Relaxed structures from a DFT study of SiMe2(NMe2)2 adsorbed on dried amorphous SiO2, with strained, exposed Si and 1.4 free OH per nm²

They can include metastable forms and reference structures, such as a clean host or a free molecule. Learned potentials proposed many of the starting structures, and made any amorphous part.

A slab (C6H26N2O58Si30), relaxed in r2SCAN+rVV10 with the first 34 atoms held:
122
Lattice="12.0481 0 0 -0.1842 12.0409 0 0 0 31" pbc="T T F"
H 6.495 8.504 5
H 1.397 2.37 5.221
H 5.891 4.253 5.189
H 11.44 11.547 5.236
O 0.269 11.591 5.618
O 0.771 2.226 5.933
O 8.161 3.645 6.092
H 10.633 4.226 6.212
Si 6.606 3.958 6.436
Si 6.571 8.685 6.449
Si 0.771 0.764 6.654
O 7.192 10.182 6.744
H 2.94 4.14 6.884
Si 9.444 3.98 7.027
O 5.941 2.668 7.147
O 7.549 7.546 7.092
O 5.076 8.57 7.086
O 2.237 0.405 7.21
O 6.488 5.182 7.481
O 9.145 0.083 7.704
O 11.695 0.874 7.784
O 9.067 5.368 7.81
O 3.884 10.753 7.875
O 9.703 2.679 7.951
Si 7.654 6.183 7.968
Si 7.948 10.878 8
Si 3.326 0.06 8.346
Si 10.2 1.178 8.301
Si 4.285 9.267 8.312
O 8.806 9.659 8.647
O 2.967 8.441 8.835
O 6.863 11.426 9.101
O 5.329 9.28 9.562
O 2.308 11.819 9.685
Si 2.989 4.277 8.365
O 3.069 5.872 8.534
Si 5.357 2.495 8.63
O 4.488 1.138 8.656
O 4.351 3.687 9.017
O 1.758 3.619 9.22
O 7.377 6.419 9.546
O 6.674 2.613 9.555
Si 2.866 7.038 9.604
O 10.405 1.046 9.886
Si 9.16 9.512 10.243
O 1.415 6.797 10.289
O 10.648 10.052 10.533
O 9.199 3.189 10.715
O 4.102 7.119 10.665
Si 7.111 11.61 10.689
Si 7.715 2.533 10.768
Si 1.364 3.288 10.773
O 9.021 7.992 10.777
O 11.819 3.069 10.902
O 8.066 0.961 10.969
Si 10.469 2.184 11.042
Si 7.732 7.032 10.997
Si 5.044 8.425 10.952
O 8.061 10.372 11.076
Si 2.037 0.284 11.156
O 2.119 1.92 11.256
O 0.319 11.889 11.416
O 6.451 7.891 11.528
O 1.754 4.606 11.688
O 5.822 11.795 11.665
Si 1.196 6.147 11.761
Si 11.347 10.699 11.85
O 4.284 9.36 12.023
O 6.986 3.117 12.063
O 8.05 5.909 12.118
O 11.719 6.125 12.326
O 2.816 11.624 12.263
O 0.282 9.534 12.447
O 10.385 1.472 12.473
O 1.939 7.262 12.718
O 10.178 11.164 12.868
Si 3.603 10.427 13.029
Si 6.273 0.035 13.286
Si 9.404 0.443 13.445
Si 1.194 8.571 13.371
O 7.682 11.678 13.475
Si 7.365 2.737 13.595
H 0.422 1.28 13.685
Si 8.225 5.731 13.73
O 6.159 1.587 13.87
Si 11.382 6.374 13.916
O 2.45 9.55 13.879
O 4.838 11.148 13.888
O 8.689 1.929 13.98
O 9.788 6.075 14.11
O 7.644 4.253 14.211
O 0.029 7.836 14.319
H 0.776 11.749 14.266
H 6.466 6.944 14.366
O 7.405 6.869 14.548
C 0.736 0.73 14.573
H 1.666 1.17 14.943
O 0.145 5.334 14.865
H 10.897 10.263 14.936
H 11.797 4.466 14.967
H 9.146 10.041 14.957
N 9.943 0.016 15.268
H 10.502 3.01 15.327
C 9.976 10.573 15.418
Si 11.496 0.858 15.886
H 7.783 11.789 15.978
C 8.842 0.344 16.233
H 8.588 1.394 16.176
C 11 2.612 16.217
H 1.12 10.825 16.307
H 11.898 3.189 16.453
H 10.025 10.339 16.482
H 10.307 2.745 17.048
H 9.164 0.084 17.242
N 12.03 0.086 17.312
C 0.698 10.984 17.299
H 0.187 10.06 17.6
H 1.529 11.148 17.994
C 11.507 0.349 18.638
H 10.878 1.238 18.642
H 10.727 11.547 19.018
H 0.279 0.515 19.347

A slab (C6H26N2O58Si30), relaxed in r2SCAN+rVV10 with the first 34 atoms held:
122
Lattice="12.0481 0 0 -0.1842 12.0409 0 0 0 31" pbc="T T F"
H 6.495 8.504 5
H 1.397 2.37 5.221
H 5.891 4.253 5.189
H 11.44 11.547 5.236
O 0.269 11.591 5.618
O 0.771 2.226 5.933
O 8.161 3.645 6.092
H 10.633 4.226 6.212
Si 6.606 3.958 6.436
Si 6.571 8.685 6.449
Si 0.771 0.764 6.654
O 7.192 10.182 6.744
H 2.94 4.14 6.884
Si 9.444 3.98 7.027
O 5.941 2.668 7.147
O 7.549 7.546 7.092
O 5.076 8.57 7.086
O 2.237 0.405 7.21
O 6.488 5.182 7.481
O 9.145 0.083 7.704
O 11.695 0.874 7.784
O 9.067 5.368 7.81
O 3.884 10.753 7.875
O 9.703 2.679 7.951
Si 7.654 6.183 7.968
Si 7.948 10.878 8
Si 3.326 0.06 8.346
Si 10.2 1.178 8.301
Si 4.285 9.267 8.312
O 8.806 9.659 8.647
O 2.967 8.441 8.835
O 6.863 11.426 9.101
O 5.329 9.28 9.562
O 2.308 11.819 9.685
Si 3.013 4.277 8.364
O 3.092 5.872 8.53
Si 5.366 2.486 8.63
O 4.486 1.137 8.657
O 4.374 3.688 9.022
O 1.784 3.614 9.216
O 6.701 2.571 9.531
O 7.371 6.42 9.543
Si 2.876 7.035 9.601
O 10.402 1.05 9.887
Si 9.162 9.505 10.239
O 1.421 6.782 10.274
O 10.653 10.043 10.524
O 9.191 3.186 10.74
O 4.109 7.118 10.664
Si 7.116 11.604 10.692
Si 7.71 2.523 10.771
O 11.818 3.097 10.85
Si 1.37 3.286 10.762
O 9.024 7.986 10.774
O 8.075 0.953 10.999
Si 10.485 2.2 11.031
Si 7.727 7.033 10.992
Si 5.044 8.427 10.955
O 8.065 10.364 11.076
Si 2.034 0.272 11.163
O 2.098 1.909 11.258
O 0.325 11.858 11.448
O 6.463 7.914 11.523
O 1.755 4.597 11.686
Si 1.192 6.137 11.747
O 5.839 11.775 11.681
Si 11.327 10.681 11.858
O 6.923 3.128 12.024
O 4.275 9.361 12.018
O 8.041 5.916 12.114
O 11.708 6.106 12.3
O 2.82 11.625 12.274
O 10.467 1.486 12.464
O 0.222 9.503 12.491
O 1.923 7.255 12.704
O 10.12 11.15 12.838
Si 3.598 10.416 13.037
Si 6.281 0.023 13.302
Si 9.431 0.493 13.397
Si 1.178 8.549 13.382
O 7.696 11.689 13.529
Si 7.308 2.747 13.553
Si 8.181 5.714 13.726
O 8.652 1.948 13.849
O 6.13 1.583 13.859
Si 11.361 6.329 13.891
O 2.432 9.538 13.87
O 4.844 11.128 13.895
O 9.758 6.084 14.082
H 0.126 0.586 14.233
O 7.609 4.24 14.197
O 0.027 7.774 14.334
H 7.408 7.672 14.442
H 8.375 9.65 14.42
O 7.241 6.734 14.564
H 11.891 4.328 14.694
H 10.031 9.152 14.744
H 11.629 10.954 14.702
O 0.099 5.244 14.818
C 11.528 11.995 14.992
N 10.262 0.322 15.134
C 9.105 9.484 15.213
H 10.728 2.38 15.318
H 0.161 0.105 15.95
C 10.247 1.602 15.91
H 8.765 8.692 15.888
H 7.402 0.364 16.022
H 9.232 1.916 16.118
Si 9.275 11.034 16.209
H 11.278 9.095 16.613
H 10.8 1.461 16.84
C 7.659 11.753 16.776
H 6.959 10.932 16.951
C 11.352 9.715 17.504
H 0.307 10.162 17.522
N 10.313 10.733 17.534
H 7.921 0.278 17.704
H 11.268 9.06 18.379
C 10.395 11.543 18.734
H 11.539 0.034 18.8
H 9.782 0.243 18.768
H 10.31 10.915 19.628

A slab (C6H26N2O58Si30), relaxed in r2SCAN+rVV10 with the first 34 atoms held:
122
Lattice="12.0481 0 0 -0.1842 12.0409 0 0 0 31" pbc="T T F"
H 6.495 8.504 5
H 1.397 2.37 5.221
H 5.891 4.253 5.189
H 11.44 11.547 5.236
O 0.269 11.591 5.618
O 0.771 2.226 5.933
O 8.161 3.645 6.092
H 10.633 4.226 6.212
Si 6.606 3.958 6.436
Si 6.571 8.685 6.449
Si 0.771 0.764 6.654
O 7.192 10.182 6.744
H 2.94 4.14 6.884
Si 9.444 3.98 7.027
O 5.941 2.668 7.147
O 7.549 7.546 7.092
O 5.076 8.57 7.086
O 2.237 0.405 7.21
O 6.488 5.182 7.481
O 9.145 0.083 7.704
O 11.695 0.874 7.784
O 9.067 5.368 7.81
O 3.884 10.753 7.875
O 9.703 2.679 7.951
Si 7.654 6.183 7.968
Si 7.948 10.878 8
Si 3.326 0.06 8.346
Si 10.2 1.178 8.301
Si 4.285 9.267 8.312
O 8.806 9.659 8.647
O 2.967 8.441 8.835
O 6.863 11.426 9.101
O 5.329 9.28 9.562
O 2.308 11.819 9.685
Si 2.989 4.278 8.365
O 3.071 5.872 8.533
Si 5.357 2.495 8.63
O 4.488 1.138 8.656
O 4.35 3.686 9.018
O 1.757 3.621 9.22
O 7.377 6.419 9.546
O 6.672 2.616 9.556
Si 2.867 7.037 9.603
O 10.406 1.046 9.886
Si 9.16 9.512 10.243
O 1.415 6.796 10.285
O 10.649 10.051 10.534
O 9.198 3.191 10.711
O 4.102 7.119 10.665
Si 7.111 11.611 10.689
Si 7.714 2.534 10.768
Si 1.363 3.289 10.773
O 9.02 7.992 10.777
O 11.818 3.07 10.902
O 8.066 0.963 10.967
Si 10.468 2.187 11.04
Si 7.732 7.032 10.997
Si 5.044 8.425 10.952
O 8.062 10.373 11.076
Si 2.037 0.284 11.156
O 2.119 1.921 11.254
O 0.32 11.887 11.417
O 6.451 7.891 11.528
O 1.753 4.606 11.687
O 5.825 11.794 11.668
Si 1.196 6.148 11.758
Si 11.346 10.699 11.852
O 4.285 9.36 12.023
O 6.989 3.116 12.065
O 8.05 5.91 12.118
O 11.717 6.126 12.32
O 2.817 11.625 12.263
O 10.38 1.476 12.471
O 0.276 9.533 12.456
O 1.938 7.263 12.714
O 10.177 11.169 12.867
Si 3.604 10.426 13.029
Si 6.275 0.036 13.289
Si 9.405 0.447 13.447
Si 1.192 8.569 13.374
O 7.685 11.68 13.479
Si 7.366 2.738 13.597
H 0.389 1.406 13.681
Si 8.225 5.731 13.731
O 6.16 1.587 13.872
Si 11.383 6.367 13.913
O 2.449 9.55 13.879
O 4.839 11.148 13.889
O 8.691 1.932 13.986
O 9.789 6.072 14.11
O 7.643 4.254 14.212
H 0.773 11.868 14.202
O 0.032 7.825 14.323
H 6.471 6.954 14.361
C 0.723 0.835 14.548
O 7.408 6.872 14.548
O 0.147 5.315 14.85
H 1.651 1.276 14.922
H 11.811 4.438 14.92
H 10.94 10.292 14.935
H 9.193 10.041 14.951
N 9.956 0.026 15.268
H 10.419 3.037 15.449
C 10.013 10.587 15.415
Si 11.502 0.888 15.886
H 7.805 11.757 15.988
C 8.852 0.333 16.236
H 8.575 1.378 16.177
H 1.22 10.919 16.189
C 10.966 2.614 16.298
H 11.849 3.217 16.522
H 10.063 10.349 16.478
H 9.183 0.084 17.246
H 10.304 2.686 17.161
C 0.792 11.004 17.186
N 0.042 0.076 17.269
H 0.309 10.048 17.429
H 1.617 11.151 17.892
C 11.566 0.243 18.61
H 10.917 1.116 18.673
H 10.809 11.405 18.939
H 0.338 0.384 19.324

A slab (C6H26N2O58Si30), relaxed in r2SCAN+rVV10 with the first 34 atoms held:
122
Lattice="12.0481 0 0 -0.1842 12.0409 0 0 0 31" pbc="T T F"
H 6.495 8.504 5
H 1.397 2.37 5.221
H 5.891 4.253 5.189
H 11.44 11.547 5.236
O 0.269 11.591 5.618
O 0.771 2.226 5.933
O 8.161 3.645 6.092
H 10.633 4.226 6.212
Si 6.606 3.958 6.436
Si 6.571 8.685 6.449
Si 0.771 0.764 6.654
O 7.192 10.182 6.744
H 2.94 4.14 6.884
Si 9.444 3.98 7.027
O 5.941 2.668 7.147
O 7.549 7.546 7.092
O 5.076 8.57 7.086
O 2.237 0.405 7.21
O 6.488 5.182 7.481
O 9.145 0.083 7.704
O 11.695 0.874 7.784
O 9.067 5.368 7.81
O 3.884 10.753 7.875
O 9.703 2.679 7.951
Si 7.654 6.183 7.968
Si 7.948 10.878 8
Si 3.326 0.06 8.346
Si 10.2 1.178 8.301
Si 4.285 9.267 8.312
O 8.806 9.659 8.647
O 2.967 8.441 8.835
O 6.863 11.426 9.101
O 5.329 9.28 9.562
O 2.308 11.819 9.685
Si 2.999 4.279 8.365
O 3.076 5.873 8.538
Si 5.361 2.491 8.63
O 4.487 1.138 8.657
O 4.362 3.689 9.019
O 1.769 3.619 9.219
O 6.687 2.594 9.545
O 7.376 6.422 9.545
Si 2.867 7.039 9.607
O 10.404 1.044 9.886
Si 9.169 9.51 10.238
O 1.416 6.795 10.293
O 10.662 10.048 10.504
O 9.203 3.185 10.72
O 4.103 7.122 10.669
Si 7.119 11.604 10.69
Si 7.719 2.529 10.765
Si 1.371 3.291 10.771
O 9.026 7.991 10.776
O 11.823 3.078 10.881
O 8.07 0.958 10.988
Si 10.482 2.188 11.037
Si 7.734 7.036 10.996
Si 5.044 8.429 10.954
O 8.072 10.37 11.073
Si 2.039 0.285 11.159
O 2.121 1.921 11.255
O 0.322 11.892 11.436
O 6.454 7.895 11.528
O 1.759 4.606 11.689
O 5.841 11.773 11.678
Si 1.197 6.146 11.767
Si 11.346 10.69 11.832
O 6.976 3.13 12.045
O 4.285 9.364 12.023
O 8.049 5.911 12.115
O 11.721 6.115 12.336
O 2.823 11.633 12.268
O 0.28 9.526 12.427
O 10.417 1.475 12.469
O 1.936 7.262 12.724
O 10.143 11.138 12.822
Si 3.604 10.429 13.033
Si 6.287 0.024 13.297
Si 9.421 0.455 13.416
Si 1.189 8.577 13.368
O 7.697 11.68 13.523
Si 7.348 2.74 13.574
Si 8.22 5.732 13.727
O 6.15 1.587 13.846
O 8.677 1.931 13.946
Si 11.379 6.38 13.924
O 2.445 9.554 13.872
O 4.844 11.142 13.895
O 9.783 6.069 14.114
O 7.639 4.25 14.204
H 6.474 6.991 14.309
O 0.015 7.85 14.311
H 11.997 1.063 14.459
O 7.396 6.867 14.545
H 11.844 11.335 14.544
H 9.857 10.109 14.839
O 0.138 5.357 14.893
C 11.686 0.198 15.041
H 10.168 3.279 15.132
H 11.751 4.519 15.065
N 10.19 0.163 15.155
C 9.635 10.825 15.627
H 8.572 10.784 15.851
H 0.081 0.232 16.038
H 7.346 0.68 16.136
H 11.629 2.857 16.069
C 10.543 2.96 16.105
Si 9.729 1.351 16.533
H 7.528 2.39 16.479
H 10.218 10.587 16.516
C 7.886 1.395 16.755
H 10.299 3.723 16.848
H 7.614 1.232 17.798
H 0.142 1.91 17.909
N 10.425 0.761 17.99
H 8.636 11.506 18.426
H 0.371 0.258 18.503
C 11.735 1.118 18.5
C 9.606 11.798 18.825
H 10.221 10.891 18.897
H 11.659 1.477 19.534
H 9.641 0.135 19.844

A slab (C6H26N2O58Si30), relaxed in r2SCAN+rVV10 with the first 34 atoms held:
122
Lattice="12.0481 0 0 -0.1842 12.0409 0 0 0 31" pbc="T T F"
H 6.495 8.504 5
H 1.397 2.37 5.221
H 5.891 4.253 5.189
H 11.44 11.547 5.236
O 0.269 11.591 5.618
O 0.771 2.226 5.933
O 8.161 3.645 6.092
H 10.633 4.226 6.212
Si 6.606 3.958 6.436
Si 6.571 8.685 6.449
Si 0.771 0.764 6.654
O 7.192 10.182 6.744
H 2.94 4.14 6.884
Si 9.444 3.98 7.027
O 5.941 2.668 7.147
O 7.549 7.546 7.092
O 5.076 8.57 7.086
O 2.237 0.405 7.21
O 6.488 5.182 7.481
O 9.145 0.083 7.704
O 11.695 0.874 7.784
O 9.067 5.368 7.81
O 3.884 10.753 7.875
O 9.703 2.679 7.951
Si 7.654 6.183 7.968
Si 7.948 10.878 8
Si 3.326 0.06 8.346
Si 10.2 1.178 8.301
Si 4.285 9.267 8.312
O 8.806 9.659 8.647
O 2.967 8.441 8.835
O 6.863 11.426 9.101
O 5.329 9.28 9.562
O 2.308 11.819 9.685
Si 2.952 4.273 8.355
O 3.023 5.87 8.492
O 4.481 1.144 8.647
Si 5.341 2.51 8.646
O 4.316 3.696 9.003
O 1.72 3.611 9.211
O 7.364 6.437 9.532
Si 2.872 7.025 9.58
O 6.549 2.635 9.714
O 10.367 1.057 9.885
O 1.424 6.795 10.275
Si 9.17 9.532 10.251
O 9.078 3.211 10.646
O 4.145 7.06 10.601
O 9.049 8.002 10.741
O 10.597 10.138 10.693
Si 7.069 11.577 10.681
Si 1.319 3.282 10.764
Si 7.615 2.541 10.922
O 11.759 3.092 10.887
Si 5.053 8.383 10.929
O 7.976 0.943 11.039
Si 10.374 2.258 10.972
Si 7.765 7.037 10.971
O 8.047 10.361 11.062
Si 2.031 0.267 11.172
O 2.075 1.912 11.249
O 6.475 7.883 11.526
O 0.32 11.889 11.526
O 5.749 11.639 11.603
O 1.73 4.597 11.673
Si 1.204 6.154 11.749
O 8.155 5.908 12.044
O 4.217 9.27 11.978
Si 11.336 10.731 12.02
O 7.065 3.042 12.327
O 11.74 6.147 12.333
O 2.832 11.591 12.256
O 10.159 1.547 12.389
O 0.218 9.519 12.579
O 1.959 7.27 12.69
H 4.711 3.764 12.845
Si 3.589 10.349 13.004
O 10.224 11.279 13.124
Si 9.241 0.447 13.235
Si 6.064 11.91 13.214
O 7.674 11.52 13.345
Si 1.21 8.545 13.421
Si 8.37 5.677 13.648
C 4.573 4.376 13.736
H 3.585 4.841 13.676
H 5.319 5.172 13.723
O 6.155 1.369 13.757
Si 7.399 2.639 13.939
Si 11.419 6.377 13.934
O 2.461 9.517 13.893
O 4.855 10.975 13.864
H 3.575 1.452 14.118
O 8.238 4.147 14.113
O 9.814 6.329 14.074
H 7.016 7.407 14.078
O 8.676 1.608 14.286
O 7.215 6.536 14.432
O 0.149 7.755 14.411
H 11.645 4.352 14.821
O 0.045 5.201 14.837
C 3.585 1.794 15.152
Si 4.606 3.342 15.268
H 2.561 2.046 15.44
N 6.449 2.958 15.612
H 3.917 0.959 15.767
H 4.497 6.123 15.755
H 6.203 0.865 15.965
H 6.793 5.039 15.971
C 6.978 4.082 16.446
C 6.559 1.745 16.485
H 8.05 3.954 16.583
N 4.025 4.254 16.593
C 4.12 5.698 16.685
H 7.604 1.604 16.764
H 3.133 6.133 16.882
H 5.967 1.903 17.389
H 6.478 4.061 17.415
H 4.795 6.011 17.494
H 3.403 2.575 17.693
C 3.517 3.653 17.809
H 2.536 4.07 18.065
H 4.184 3.834 18.665
